Relaxed point defects in CdZnSi2P4 (I-4)

Each is one defect in a periodic cell, named by the atoms that it adds and removes. Nearby atoms may have rearranged, and its site needn't be the most stable one. Unless it was free, the lattice is the bulk crystal's, which may come from another functional.

As in place of one Si atom (AsCd12P48Si23Zn12, charge +1), relaxed in r2SCAN:
96
Lattice="-8.29 -8.29 -5.2562 8.29 -8.29 -5.2562 5.5266 -5.5266 10.5125" pbc="T T T"
P 1.56 -15.136 -9.147
Zn 0.002 -13.812 -7.906
P 1.327 -17.79 -6.625
P -4.215 -12.258 -6.625
P 1.318 -12.258 -6.639
Cd 2.794 -13.791 -5.292
Si 0.02 -11.037 -5.278
Si 5.529 -11.049 -5.26
Cd -2.769 -8.286 -5.252
P 4.323 -17.907 -3.891
P 1.255 -15.293 -3.938
P 4.328 -12.371 -3.888
P -1.257 -12.347 -3.942
P -4.325 -9.736 -3.885
P 1.201 -9.742 -3.882
P 6.73 -9.738 -3.887
P -1.204 -6.845 -3.886
P 4.315 -6.845 -3.887
Zn 2.793 -11.031 -2.652
Zn 2.784 -16.609 -2.605
As 0.002 -13.816 -2.624
Si 5.53 -13.817 -2.628
Zn 8.284 -11.056 -2.632
Zn -2.781 -11.035 -2.603
Si -5.528 -8.286 -2.63
Si -0.001 -8.286 -2.628
Si 5.524 -8.291 -2.638
Zn -2.76 -5.521 -2.633
Zn 2.756 -5.53 -2.628
P 4.08 -20.553 -1.37
P 4.078 -15.023 -1.374
P 6.973 -12.616 -1.372
P -1.447 -9.49 -1.368
P 4.091 -9.493 -1.364
P -4.074 -7.09 -1.378
P 1.443 -7.089 -1.369
P 6.976 -7.085 -1.388
P -1.445 -3.969 -1.367
P -1.471 -15.075 -1.317
P 1.477 -12.558 -1.319
Cd 5.528 -16.586 0
Si 2.78 -13.84 0.022
Si 8.287 -13.819 -0.001
Cd 5.534 -11.058 -0.004
Cd -0.034 -11.027 0.036
Si -2.767 -8.288 0.005
Si 2.759 -8.295 -0.004
Si 8.27 -8.309 -0.023
Cd 5.493 -5.566 -0.032
Cd -0.002 -5.529 0.002
Si 2.761 -2.764 0.006
Cd -0.001 -0.004 -0.002
P 3.961 -18.027 1.367
P 1.558 -15.134 1.386
P 7.082 -15.136 1.368
P -1.563 -12.503 1.388
P 3.967 -12.495 1.369
P 9.488 -12.502 1.367
P 1.56 -9.605 1.374
P 7.085 -9.602 1.376
P -1.563 -6.975 1.372
P 3.954 -6.977 1.373
P 1.559 -4.081 1.373
Si 2.764 -16.589 2.633
Si 8.295 -16.577 2.62
Zn -0.002 -13.817 2.647
Zn 5.533 -13.814 2.627
Zn 11.051 -13.813 2.622
Si 2.758 -11.054 2.632
Si 8.29 -11.058 2.627
Si -2.765 -11.05 2.641
Zn -0.001 -8.284 2.63
Zn 5.496 -8.31 2.608
Si 2.756 -5.526 2.632
P 4.201 -15.373 3.887
P 9.738 -15.377 3.879
P 1.317 -12.255 3.889
P 6.845 -12.256 3.888
P 4.203 -9.854 3.89
P 9.737 -9.858 3.884
P -1.314 -9.847 3.883
P 1.318 -6.731 3.889
P 4.215 -4.327 3.882
Cd 8.291 -13.823 5.25
Si -0.002 -11.052 5.256
Si 5.525 -11.056 5.256
Si 11.054 -11.062 5.257
Cd 2.751 -8.296 5.254
Cd 8.32 -8.327 5.291
Si 5.51 -5.51 5.28
Cd 2.763 -2.774 5.259
P 1.201 -9.741 6.627
P 6.721 -9.74 6.631
P 4.319 -6.856 6.622
Si 5.526 -8.29 7.892
P 6.974 -7.092 9.144

As in place of one Si atom (AsCd12P48Si23Zn12, charge -1), relaxed in r2SCAN:
96
Lattice="-8.29 -8.29 -5.2562 8.29 -8.29 -5.2562 5.5266 -5.5266 10.5125" pbc="T T T"
P 1.542 -15.123 -9.137
Zn -0.001 -13.802 -7.864
P 1.317 -17.844 -6.688
P -4.213 -12.243 -6.657
P 1.291 -12.226 -6.613
Si 0.066 -16.631 -5.276
Cd -2.759 -13.817 -5.287
Cd 2.764 -13.808 -5.294
Si 5.51 -11.058 -5.251
Si -0.064 -10.994 -5.282
Cd 2.757 -8.282 -5.216
P 1.367 -15.421 -3.988
P -1.342 -12.21 -3.989
P 4.35 -17.936 -3.898
P 4.317 -12.379 -3.889
P -4.35 -9.72 -3.903
P 1.188 -9.743 -3.882
P 6.721 -9.74 -3.891
P -1.209 -6.853 -3.893
P 4.342 -6.838 -3.872
As -0.013 -13.838 -2.651
Zn 8.286 -11.086 -2.677
Zn 2.815 -16.643 -2.631
Si 5.524 -13.822 -2.625
Zn -2.802 -11 -2.629
Zn 2.796 -11.028 -2.628
Si -5.542 -8.288 -2.641
Si -0.004 -8.296 -2.631
Si 5.553 -8.274 -2.612
Zn -2.767 -5.529 -2.649
Zn 2.755 -5.529 -2.628
P 4.077 -20.547 -1.365
P 4.08 -15.015 -1.37
P 6.975 -12.614 -1.379
P -1.438 -9.498 -1.358
P 4.101 -9.472 -1.37
P -4.071 -7.099 -1.396
P 1.442 -7.097 -1.375
P 7.014 -7.098 -1.355
P -1.465 -3.976 -1.364
P 1.552 -12.519 -1.303
Si 2.771 -19.338 0.008
Cd 5.53 -16.577 -0.008
Si 2.799 -13.772 0.012
Si 8.303 -13.809 -0.005
Cd -0.01 -11.07 0.017
Cd 5.539 -11.038 -0.002
Si -2.764 -8.297 -0.006
Si 2.761 -8.292 0.003
Cd -0.015 -5.547 -0.012
Si 2.762 -2.769 -0.017
Cd -0.002 -0.003 -0.002
P 1.565 -4.104 1.337
P 3.972 -18.017 1.374
P 1.574 -15.112 1.353
P 7.095 -15.124 1.358
P -1.576 -12.539 1.365
P 4.002 -12.48 1.395
P 9.494 -12.489 1.377
P 1.56 -9.604 1.381
P 7.101 -9.597 1.373
P -1.569 -6.981 1.373
P 3.973 -6.97 1.353
Si 2.766 -16.555 2.612
Si 8.273 -16.577 2.634
Zn -0.009 -13.838 2.617
Zn 5.564 -13.783 2.615
Si -2.749 -11.08 2.623
Si 2.753 -11.064 2.634
Si 8.295 -11.039 2.635
Zn -0.001 -8.289 2.631
Zn 5.484 -8.316 2.633
Si 2.77 -5.527 2.618
Zn 11.013 -13.811 2.673
P 4.215 -15.312 3.82
P 9.706 -15.381 3.908
P 1.298 -12.267 3.879
P 6.864 -12.245 3.903
P -1.318 -9.856 3.878
P 4.185 -9.866 3.895
P 9.742 -9.845 3.902
P 1.325 -6.727 3.881
P 4.214 -4.339 3.88
P 6.7 -6.86 4.003
Cd 2.758 -13.825 5.241
Cd 2.766 -2.773 5.236
Si -0.011 -11.059 5.254
Si 5.521 -11.053 5.26
Cd 2.76 -8.29 5.266
Cd 8.291 -8.299 5.288
Si 5.467 -5.582 5.291
P 1.184 -9.736 6.627
P 6.71 -9.749 6.648
P 4.255 -6.844 6.694
Si 5.501 -8.297 7.895
P 6.959 -7.097 9.137

As in place of one Si atom (AsCd12P48Si23Zn12, atomic moments summing to 0.5 μB), relaxed in r2SCAN:
96
Lattice="-8.29 -8.29 -5.2562 8.29 -8.29 -5.2562 5.5266 -5.5266 10.5125" pbc="T T T"
P 1.551 -15.128 -9.146
Zn -0.001 -13.805 -7.891
P 1.316 -17.818 -6.662
P -4.213 -12.248 -6.646
P 1.305 -12.243 -6.632
Cd 2.777 -13.797 -5.294
Si 5.52 -11.053 -5.258
Si -0.017 -11.014 -5.284
Cd 2.757 -8.288 -5.24
P 1.304 -15.356 -3.97
P -1.3 -12.279 -3.98
P 4.333 -17.917 -3.893
P 4.325 -12.375 -3.891
P -4.34 -9.724 -3.903
P 1.193 -9.74 -3.881
P 6.723 -9.736 -3.892
P -1.205 -6.851 -3.891
P 4.326 -6.838 -3.883
Zn 8.283 -11.071 -2.663
Zn 2.791 -16.62 -2.621
As -0.001 -13.819 -2.629
Si 5.526 -13.818 -2.626
Zn -2.787 -11.016 -2.634
Zn 2.796 -11.028 -2.643
Si -5.537 -8.288 -2.639
Si -0.001 -8.29 -2.625
Si 5.537 -8.279 -2.63
Zn -2.76 -5.523 -2.642
Zn 2.753 -5.526 -2.634
P 4.078 -20.548 -1.365
P 4.079 -15.018 -1.371
P 6.973 -12.611 -1.377
P -1.448 -9.491 -1.365
P 4.097 -9.481 -1.372
P -4.075 -7.093 -1.392
P 1.448 -7.091 -1.374
P 6.995 -7.092 -1.378
P -1.452 -3.972 -1.364
P 1.529 -12.527 -1.301
Si 2.765 -19.34 0.003
Cd 5.525 -16.581 -0.005
Si 2.797 -13.799 0.019
Si 8.293 -13.812 -0.005
Cd -0.021 -11.043 0.025
Cd 5.533 -11.047 -0.004
Si -2.769 -8.289 -0.001
Si 2.761 -8.296 -0.002
Si 8.308 -8.326 -0.025
Cd 5.51 -5.551 -0.038
Cd -0.005 -5.539 -0.006
Si 2.759 -2.769 -0.007
Cd -0.001 -0.003 -0.001
P 3.964 -18.019 1.369
P 1.566 -15.119 1.365
P 7.089 -15.13 1.36
P -1.568 -12.52 1.372
P 3.987 -12.484 1.388
P 9.492 -12.498 1.371
P 1.56 -9.601 1.382
P 7.088 -9.599 1.373
P -1.567 -6.976 1.372
P 3.964 -6.978 1.364
P 1.564 -4.097 1.356
Si 2.766 -16.565 2.621
Si 8.284 -16.577 2.625
Zn -0.006 -13.826 2.631
Zn 5.554 -13.793 2.616
Si -2.759 -11.066 2.628
Si 2.755 -11.058 2.635
Si 8.292 -11.047 2.626
Zn -0.005 -8.285 2.632
Zn 5.489 -8.315 2.626
Si 2.768 -5.528 2.627
Zn 11.027 -13.815 2.655
P 4.218 -15.34 3.846
P 9.715 -15.38 3.898
P 1.307 -12.264 3.883
P 6.858 -12.248 3.893
P -1.32 -9.855 3.882
P 4.19 -9.862 3.895
P 9.738 -9.852 3.889
P 1.321 -6.729 3.885
P 4.219 -4.326 3.876
P 6.754 -6.828 3.973
Cd 2.762 -13.819 5.245
Cd 2.764 -2.773 5.246
Si -0.003 -11.054 5.254
Si 5.522 -11.057 5.255
Cd 2.757 -8.291 5.26
Cd 8.307 -8.312 5.286
Si 5.487 -5.547 5.282
P 1.195 -9.738 6.627
P 6.712 -9.744 6.636
P 4.285 -6.843 6.662
Si 5.513 -8.292 7.892
P 6.965 -7.092 9.141

As in place of one Si atom (AsCd6P24Si11Zn6, charge +1), relaxed in HSE06:
48
Lattice="2.7633 -8.29 -5.2562 2.7633 8.29 -5.2562 8.29 -2.7633 5.2562" pbc="T T T"
Zn 5.511 -2.754 -7.867
P 4.21 -4.332 -6.626
P 6.85 -1.193 -6.629
P 4.203 1.192 -6.648
Cd 2.764 -8.285 -5.255
Si 5.499 -0.014 -5.284
Si 5.517 -5.507 -5.243
Cd 2.766 -2.765 -5.25
Cd 8.261 -2.741 -5.223
P 4.334 -6.852 -3.895
P 6.725 -4.206 -3.876
P 12.253 -4.203 -3.897
P 4.328 -1.316 -3.887
P 9.861 -1.322 -3.897
P 6.77 1.3 -3.945
P 4.285 4.218 -3.94
Si 5.529 -8.287 -2.635
Zn 2.761 -5.523 -2.642
Zn 8.293 -5.52 -2.616
Si 5.528 -2.758 -2.635
Si 11.045 -2.773 -2.64
Zn 2.742 -0.015 -2.644
Zn 8.302 -0.031 -2.617
As 5.531 2.756 -2.635
P 9.614 -9.487 -1.367
P 6.97 -7.1 -1.373
P 4.087 -3.96 -1.384
P 9.619 -3.961 -1.366
P 1.431 -1.575 -1.363
P 6.97 -1.576 -1.366
P 9.607 1.562 -1.379
P 4.072 1.518 -1.316
P 6.989 3.996 -1.316
Si 8.29 -8.291 -0.008
Cd 5.559 -5.495 -0.029
Si 2.783 -2.756 -0.025
Si 8.296 -2.77 -0.004
Cd 5.562 -0.033 0.043
Cd 11.028 -0.039 -0.031
Si 8.304 2.733 0.015
P 9.485 -6.972 1.364
P 7.1 -4.084 1.369
P 3.954 -1.454 1.377
P 9.484 -1.446 1.373
P 7.096 1.441 1.385
Si 8.292 -5.535 2.619
Zn 5.549 -2.753 2.611
Si 8.293 -0.006 2.632

As in place of one Si atom (AsCd6P24Si11Zn6, atomic moments summing to 0.5 μB), relaxed in HSE06:
48
Lattice="2.7633 -8.29 -5.2562 2.7633 8.29 -5.2562 8.29 -2.7633 5.2562" pbc="T T T"
Zn 5.529 -2.767 -7.887
Zn 5.512 2.757 -7.868
P 4.222 -4.345 -6.626
P 6.874 -1.236 -6.648
P 4.221 1.162 -6.621
Cd 2.779 -2.776 -5.252
Si 5.556 -0.048 -5.284
Si 5.503 -5.552 -5.234
Cd 8.284 -2.777 -5.23
P 6.836 1.222 -3.971
P 4.254 4.28 -3.985
P 4.306 -6.86 -3.862
P 6.716 -4.226 -3.882
P 12.275 -4.216 -3.88
P 4.341 -1.322 -3.893
P 9.887 -1.346 -3.894
Zn 2.75 0.007 -2.661
As 5.533 2.737 -2.655
Si 5.533 -8.306 -2.643
Zn 8.303 -5.53 -2.633
Si 5.525 -2.773 -2.639
Si 11.072 -2.786 -2.638
Zn 8.319 -0.062 -2.64
P 9.631 -9.489 -1.38
P 6.985 -7.115 -1.391
P 4.078 -3.953 -1.374
P 9.627 -3.971 -1.372
P 1.433 -1.552 -1.415
P 6.974 -1.589 -1.375
P 9.605 1.558 -1.405
P 4.029 1.478 -1.28
P 7.036 4.003 -1.314
Si 8.3 -8.303 -0.015
Cd 5.552 -5.518 -0.043
Si 8.302 -2.773 -0.015
Si 2.747 -2.732 -0.042
Cd 0.009 -0.009 -0.003
Cd 5.567 -0.03 0.034
Cd 11.049 -0.016 -0.048
Si 8.327 2.751 0
P 7.1 -4.09 1.346
P 9.49 -1.433 1.345
P 9.49 -6.98 1.36
P 3.956 -1.461 1.362
P 7.116 1.445 1.366
Si 8.288 -5.537 2.603
Zn 5.552 -2.76 2.611
Si 8.305 -0.001 2.621

As in place of one Si atom (AsCd6P24Si11Zn6, charge -1), relaxed in HSE06:
48
Lattice="2.7633 -8.29 -5.2562 2.7633 8.29 -5.2562 8.29 -2.7633 5.2562" pbc="T T T"
Zn 5.517 -2.763 -7.889
Si 8.293 -0.023 -7.894
Zn 5.487 2.755 -7.828
P 6.884 -1.266 -6.66
P 4.219 -4.349 -6.615
P 4.222 1.144 -6.578
Si 5.615 -0.061 -5.276
Si 5.476 -5.579 -5.211
Cd 2.782 -2.771 -5.241
Cd 8.296 -2.809 -5.246
P 6.921 1.156 -3.985
P 4.222 4.362 -3.998
P 6.699 -4.229 -3.88
P 12.279 -4.217 -3.871
P 9.903 -1.371 -3.894
P 4.358 -1.314 -3.893
P 4.269 -6.859 -3.82
Zn 2.761 0.038 -2.667
As 5.519 2.71 -2.694
Zn 8.305 -5.523 -2.644
Si 5.514 -2.779 -2.63
Si 11.091 -2.79 -2.631
Zn 8.345 -0.097 -2.648
P 1.432 -1.521 -1.463
P 9.639 -9.489 -1.386
P 7.002 -7.117 -1.406
P 9.629 -3.966 -1.368
P 4.058 -3.939 -1.353
P 6.971 -1.591 -1.372
P 9.596 1.559 -1.42
P 7.046 3.989 -1.332
P 3.984 1.468 -1.23
Cd 5.55 -5.53 -0.056
Si 8.303 -8.312 -0.018
Si 8.301 -2.767 -0.012
Si 2.704 -2.696 -0.048
Cd 0.014 -0.016 -0.002
Cd 5.559 -0.015 0.034
Cd 11.07 0.03 -0.045
Si 8.331 2.768 -0.012
P 7.096 -4.088 1.338
P 9.496 -1.411 1.328
P 9.484 -6.982 1.362
P 3.948 -1.456 1.358
P 7.125 1.457 1.359
Si 8.278 -5.534 2.6
Zn 5.54 -2.764 2.613
Si 8.307 0.009 2.616

Cu in place of one Zn atom (Cd6CuP24Si12Zn5, charge +1), relaxed in r2SCAN:
48
Lattice="2.7633 -8.29 -5.2562 2.7633 8.29 -5.2562 8.29 -2.7633 5.2562" pbc="T T T"
Cd 5.523 0.025 -10.485
Zn 5.513 -2.774 -7.895
Si 8.293 -0.026 -7.88
P 4.214 1.219 -6.722
P 4.211 -4.34 -6.629
P 6.842 -1.232 -6.646
Cd 8.279 -2.794 -5.273
Si 5.526 -0.004 -5.314
Cd 2.783 2.753 -5.286
Cd 8.24 2.753 -5.273
Si 5.501 5.526 -5.269
Si 5.516 -5.539 -5.241
Si 11.054 -0.025 -5.236
P 6.743 -4.23 -3.88
P 12.258 -4.221 -3.899
P 4.297 -1.316 -3.93
P 9.816 -1.343 -3.899
P 6.694 1.305 -3.901
P 4.307 4.204 -3.899
P 4.311 -6.826 -3.815
Si 5.534 -2.767 -2.659
Zn 8.277 0.001 -2.653
Zn 8.281 -5.566 -2.625
Cu 2.76 -5.526 -2.63
Si 11.033 -2.793 -2.649
Zn 2.771 0.002 -2.648
Si 5.497 2.754 -2.637
Si 11.025 2.769 -2.621
Zn 8.279 5.532 -2.621
P 4.024 -3.975 -1.455
P 9.618 -9.494 -1.378
P 9.599 -4.002 -1.369
P 6.967 -1.564 -1.394
P 1.439 -1.54 -1.386
P 4.068 1.543 -1.363
P 9.592 1.543 -1.384
P 6.965 3.953 -1.396
P 6.96 -7.096 -1.345
Cd 11.039 -5.589 0.016
Si 8.289 -2.769 -0.025
Cd 5.533 -0.004 -0.002
Si 8.278 2.758 -0.015
P 7.064 -4.067 1.337
P 9.503 -1.463 1.347
P 3.963 -1.449 1.35
P 7.088 1.44 1.36
P 9.498 -7.014 1.451
Si 8.298 -0.002 2.608

Cu in place of one Zn atom (Cd12CuP48Si24Zn11, charge -1), relaxed in r2SCAN:
96
Lattice="-8.29 -8.29 -5.2562 8.29 -8.29 -5.2562 5.5266 -5.5266 10.5125" pbc="T T T"
Cd 0.015 -16.551 -10.48
P 1.518 -15.085 -9.089
Cu -0.002 -13.813 -7.881
P 1.271 -12.295 -6.676
P 1.321 -17.775 -6.627
P -4.201 -12.254 -6.624
Cd -2.734 -13.838 -5.289
Cd 2.731 -13.801 -5.285
Si -5.522 -11.051 -5.261
Si 0.018 -11.07 -5.281
Si 5.525 -11.048 -5.252
Cd 2.769 -8.294 -5.246
P 4.321 -17.899 -3.884
P 1.195 -15.267 -3.892
P -1.2 -12.369 -3.894
P 4.319 -12.379 -3.895
P -4.331 -9.732 -3.885
P 1.194 -9.739 -3.889
P 6.724 -9.73 -3.886
P -1.209 -6.843 -3.886
P 4.33 -6.848 -3.884
Zn 2.755 -16.576 -2.63
Si 0.001 -13.815 -2.637
Si 5.522 -13.815 -2.625
Zn -2.76 -11.049 -2.644
Zn 2.766 -11.047 -2.64
Zn 8.291 -11.037 -2.634
Si -5.545 -8.266 -2.649
Si 0 -8.289 -2.63
Si 5.548 -8.271 -2.603
Zn -2.777 -5.524 -2.628
Zn 2.778 -5.522 -2.63
P 4.078 -20.542 -1.36
P -1.444 -15.018 -1.37
P 4.087 -15.027 -1.364
P 1.449 -12.613 -1.377
P 6.977 -12.612 -1.377
P -1.446 -9.492 -1.368
P 4.082 -9.492 -1.371
P -4.087 -7.089 -1.369
P 1.446 -7.084 -1.375
P 7.021 -7.048 -1.423
P -1.448 -3.967 -1.369
Si 2.779 -19.323 0.026
Cd 5.504 -16.614 0.031
Si 2.761 -13.82 -0.003
Si 8.285 -13.819 0.003
Cd 0 -11.059 -0.002
Cd 5.527 -11.053 -0.002
Cd 11.045 -11.05 -0.004
Si -2.77 -8.289 0
Si 2.763 -8.29 -0.002
Si 8.268 -8.274 -0.024
Cd -0.002 -5.529 0.001
P 4.002 -18.075 1.424
P 1.56 -15.135 1.37
P 7.085 -15.141 1.368
P -1.564 -12.501 1.373
P 3.964 -12.5 1.369
P 9.491 -12.502 1.373
P 1.558 -9.606 1.372
P 7.089 -9.606 1.366
P -1.563 -6.976 1.375
P 3.966 -6.966 1.362
P 1.56 -4.077 1.368
Si 2.78 -16.6 2.606
Zn 0.003 -13.815 2.633
Zn 5.525 -13.824 2.628
Zn 11.051 -13.813 2.644
Si -2.766 -11.053 2.639
Si 2.761 -11.054 2.631
Si 8.289 -11.05 2.631
Zn -0.009 -8.297 2.641
Zn 5.528 -8.285 2.616
Si 2.765 -5.524 2.625
Si 8.266 -16.595 2.652
P 4.207 -15.385 3.882
P 9.732 -15.381 3.885
P 1.317 -12.253 3.893
P 6.846 -12.261 3.889
P -1.317 -9.858 3.895
P 9.74 -9.856 3.886
P 4.212 -9.846 3.882
P 1.319 -6.727 3.886
P 4.211 -4.32 3.882
Cd 2.763 -13.828 5.247
Si -0.018 -11.076 5.283
Si 5.526 -11.054 5.256
Cd 2.754 -8.298 5.262
Cd 8.295 -8.294 5.251
Si 5.524 -5.526 5.256
P 1.191 -9.733 6.63
P 6.728 -9.736 6.629
P 4.319 -6.844 6.628
Si 5.527 -8.286 7.89
P 6.966 -7.081 9.149

Cu in place of one Zn atom (Cd12CuP48Si24Zn11, atomic moments summing to 0.6 μB), relaxed in r2SCAN:
96
Lattice="-8.29 -8.29 -5.2562 8.29 -8.29 -5.2562 5.5266 -5.5266 10.5125" pbc="T T T"
Cd 0.003 -16.559 -10.482
P 1.535 -15.109 -9.07
Cu 0.003 -13.813 -7.877
P 1.296 -12.278 -6.696
P 1.327 -17.794 -6.627
P -4.21 -12.253 -6.62
Si -0.002 -16.572 -5.287
Cd -2.737 -13.829 -5.285
Cd 2.734 -13.814 -5.285
Si 0.006 -11.067 -5.291
Si 5.523 -11.055 -5.256
Cd -2.76 -8.291 -5.255
P 4.323 -17.902 -3.882
P 1.198 -15.266 -3.896
P -1.198 -12.371 -3.901
P 4.31 -12.38 -3.895
P -4.32 -9.737 -3.886
P 1.202 -9.746 -3.902
P 6.721 -9.738 -3.882
P -1.204 -6.842 -3.885
P 4.312 -6.848 -3.882
Zn 2.759 -16.579 -2.633
Si -0.001 -13.819 -2.636
Si 5.519 -13.826 -2.624
Zn -2.755 -11.054 -2.639
Zn 2.758 -11.054 -2.637
Zn 8.284 -11.053 -2.63
Si -5.523 -8.295 -2.628
Si -0.002 -8.298 -2.636
Si 5.517 -8.292 -2.623
Zn -2.764 -5.528 -2.62
Zn 2.761 -5.525 -2.62
P 4.079 -20.543 -1.353
P -1.446 -15.019 -1.372
P 4.078 -15.036 -1.354
P 1.445 -12.616 -1.377
P 6.966 -12.615 -1.371
P -1.444 -9.499 -1.371
P 4.079 -9.505 -1.365
P -4.081 -7.091 -1.365
P 1.444 -7.097 -1.376
P 7.001 -7.068 -1.442
P -1.443 -3.967 -1.364
Si 2.771 -19.337 0.032
Cd 5.515 -16.611 0.033
Si -2.763 -13.815 0.001
Si 2.755 -13.82 0.003
Si 8.292 -13.817 -0.004
Cd 0 -11.06 0
Cd 5.523 -11.06 0.012
Si -2.763 -8.297 0.003
Si 2.76 -8.298 -0.001
Cd -0.002 -5.537 0
Si 2.763 -2.762 0.007
P 3.983 -18.056 1.448
P 1.546 -15.132 1.372
P 7.089 -15.135 1.366
P -1.563 -12.5 1.377
P 3.953 -12.501 1.376
P 9.492 -12.501 1.375
P 1.553 -9.607 1.377
P 7.092 -9.6 1.359
P -1.563 -6.979 1.375
P 3.973 -6.974 1.354
P 1.557 -4.084 1.369
Si 2.759 -16.572 2.63
Si 8.297 -16.577 2.628
Zn -0.003 -13.812 2.64
Zn 5.53 -13.809 2.62
Zn 11.056 -13.81 2.637
Si -2.763 -11.053 2.64
Si 2.756 -11.051 2.64
Si 8.297 -11.045 2.63
Zn -0.006 -8.293 2.643
Zn 5.531 -8.286 2.616
Si 2.771 -5.525 2.622
P 4.209 -15.369 3.878
P 9.736 -15.375 3.888
P 1.309 -12.256 3.906
P 6.844 -12.247 3.883
P -1.319 -9.855 3.903
P 4.214 -9.845 3.88
P 9.747 -9.845 3.895
P 1.326 -6.731 3.884
P 4.216 -4.323 3.879
Cd 8.285 -13.814 5.249
Si -0.012 -11.059 5.292
Si 5.526 -11.047 5.259
Cd 2.769 -8.292 5.256
Cd 8.285 -8.293 5.254
Cd 2.767 -2.772 5.258
P 1.211 -9.733 6.631
P 6.728 -9.732 6.636
P 4.322 -6.84 6.631
Si 5.525 -8.281 7.894
P 6.97 -7.076 9.159

Ag in place of one Cd atom (AgCd5P24Si12Zn6, charge +1, atomic moments summing to 1.1 μB), relaxed in r2SCAN:
48
Lattice="2.7633 -8.29 -5.2562 2.7633 8.29 -5.2562 8.29 -2.7633 5.2562" pbc="T T T"
Zn 5.52 -2.737 -7.916
Si 8.265 -0.004 -7.905
Zn 5.523 2.73 -7.916
P 4.211 -4.296 -6.649
P 6.822 -1.201 -6.64
P 4.204 1.2 -6.645
Si 5.536 -5.503 -5.277
Cd 8.278 -2.763 -5.273
Si 5.503 -0.002 -5.256
Cd 8.282 2.761 -5.257
Ag 13.801 -2.765 -5.238
Si 11.032 0.013 -5.216
Si 5.524 5.512 -5.212
P 4.304 -6.858 -3.988
P 12.262 -4.188 -3.968
P 6.728 -4.202 -3.884
P 4.293 -1.315 -3.879
P 9.82 -1.319 -3.89
P 6.725 1.313 -3.899
P 4.304 4.194 -3.883
Si 11.051 -2.762 -2.654
Zn 8.29 -5.516 -2.637
Si 5.519 -2.755 -2.63
Zn 2.737 0.002 -2.598
Zn 8.27 0 -2.628
Si 5.522 2.753 -2.635
Si 11.035 2.77 -2.597
Zn 8.308 5.512 -2.594
P 6.981 -7.092 -1.405
P 4.049 -3.963 -1.403
P 9.608 -3.965 -1.389
P 6.967 -1.561 -1.37
P 9.593 1.544 -1.373
P 4.079 1.561 -1.378
P 6.961 3.954 -1.372
P 9.615 -9.503 -1.322
P 1.433 -1.541 -1.31
Cd 11.043 -5.524 -0.006
Si 8.292 -2.761 -0.003
Cd 5.514 -0.005 -0.005
Cd 11.046 -0.011 -0.004
Si 8.272 2.736 0.002
P 9.497 -6.954 1.387
P 7.084 -4.081 1.362
P 9.499 -1.452 1.378
P 3.985 -1.449 1.393
P 7.061 1.429 1.378
Si 8.297 -0.007 2.64

Ag in place of one Cd atom (AgCd11P48Si24Zn12, charge -1), relaxed in r2SCAN:
96
Lattice="-8.29 -8.29 -5.2562 8.29 -8.29 -5.2562 5.5266 -5.5266 10.5125" pbc="T T T"
P 1.524 -15.174 -9.187
Zn 0.014 -13.844 -7.917
P 1.323 -17.782 -6.625
P -4.208 -12.254 -6.622
P 1.313 -12.261 -6.635
Cd 2.762 -19.34 -5.254
Cd 2.765 -13.819 -5.267
Si 0 -11.054 -5.263
Cd -2.777 -8.295 -5.258
Cd 2.773 -8.292 -5.258
Si 5.542 -11.035 -5.237
P 4.33 -17.899 -3.885
P 1.198 -15.26 -3.89
P -1.208 -12.368 -3.889
P 4.322 -12.372 -3.891
P -4.341 -9.737 -3.887
P 1.199 -9.735 -3.888
P 6.762 -9.698 -3.927
P -1.209 -6.844 -3.89
P 4.332 -6.843 -3.891
Zn 8.275 -11.022 -2.654
Si 5.544 -8.306 -2.652
Zn 2.764 -16.579 -2.638
Si -0.001 -13.813 -2.63
Si 5.525 -13.812 -2.627
Zn -2.776 -11.046 -2.636
Zn 2.768 -11.049 -2.631
Si -5.547 -8.268 -2.648
Si -0.002 -8.285 -2.629
Zn -2.762 -5.514 -2.621
Zn 2.773 -5.52 -2.643
P -1.444 -15.017 -1.369
P 4.082 -15.021 -1.368
P 1.446 -12.611 -1.372
P 6.978 -12.608 -1.38
P -1.446 -9.491 -1.371
P 4.082 -9.486 -1.372
P -4.08 -7.088 -1.38
P 1.446 -7.08 -1.376
P 6.97 -7.089 -1.377
P -1.445 -3.955 -1.367
P 4.12 -20.583 -1.326
Cd 5.526 -16.593 0.001
Si 2.759 -13.821 0.002
Si 8.287 -13.813 0
Cd -0.01 -11.058 0.006
Cd 5.525 -11.054 -0.01
Si -2.768 -8.286 -0.001
Si 2.759 -8.289 -0.003
Si 8.288 -8.289 -0.009
Cd -0.004 -5.519 -0.001
Cd 5.526 -5.535 -0.01
Si 2.742 -2.748 -0.02
Ag -0.001 -0.003 0.001
P 3.961 -18.034 1.369
P 1.553 -15.129 1.377
P 7.089 -15.139 1.369
P -1.568 -12.496 1.375
P 3.96 -12.496 1.368
P 9.494 -12.504 1.376
P 1.554 -9.603 1.371
P 7.086 -9.607 1.366
P -1.561 -6.972 1.372
P 3.96 -6.972 1.371
P 1.559 -4.075 1.37
Si 2.761 -16.585 2.623
Si 8.297 -16.58 2.636
Zn 5.528 -13.814 2.621
Si 2.754 -11.053 2.633
Si 8.293 -11.049 2.627
Zn -0.012 -8.295 2.641
Zn 5.525 -8.286 2.625
Si 2.759 -5.519 2.627
Zn -0.033 -13.831 2.654
Zn 11.079 -13.797 2.653
Si -2.785 -11.07 2.654
P 4.207 -15.376 3.88
P 9.744 -15.377 3.885
P 1.31 -12.256 3.886
P 6.846 -12.256 3.885
P -1.317 -9.862 3.89
P 4.208 -9.851 3.882
P 9.735 -9.847 3.885
P 1.318 -6.728 3.888
P 4.21 -4.325 3.886
Si 11.069 -11.068 5.234
Si -0.015 -11.072 5.277
Si 5.527 -11.052 5.257
Cd 2.764 -8.289 5.263
Cd 8.287 -8.295 5.261
Si 5.525 -5.527 5.264
P 1.199 -9.735 6.625
P 6.721 -9.734 6.629
P 4.324 -6.846 6.629
Si 5.544 -8.269 7.908
P 6.932 -7.051 9.183
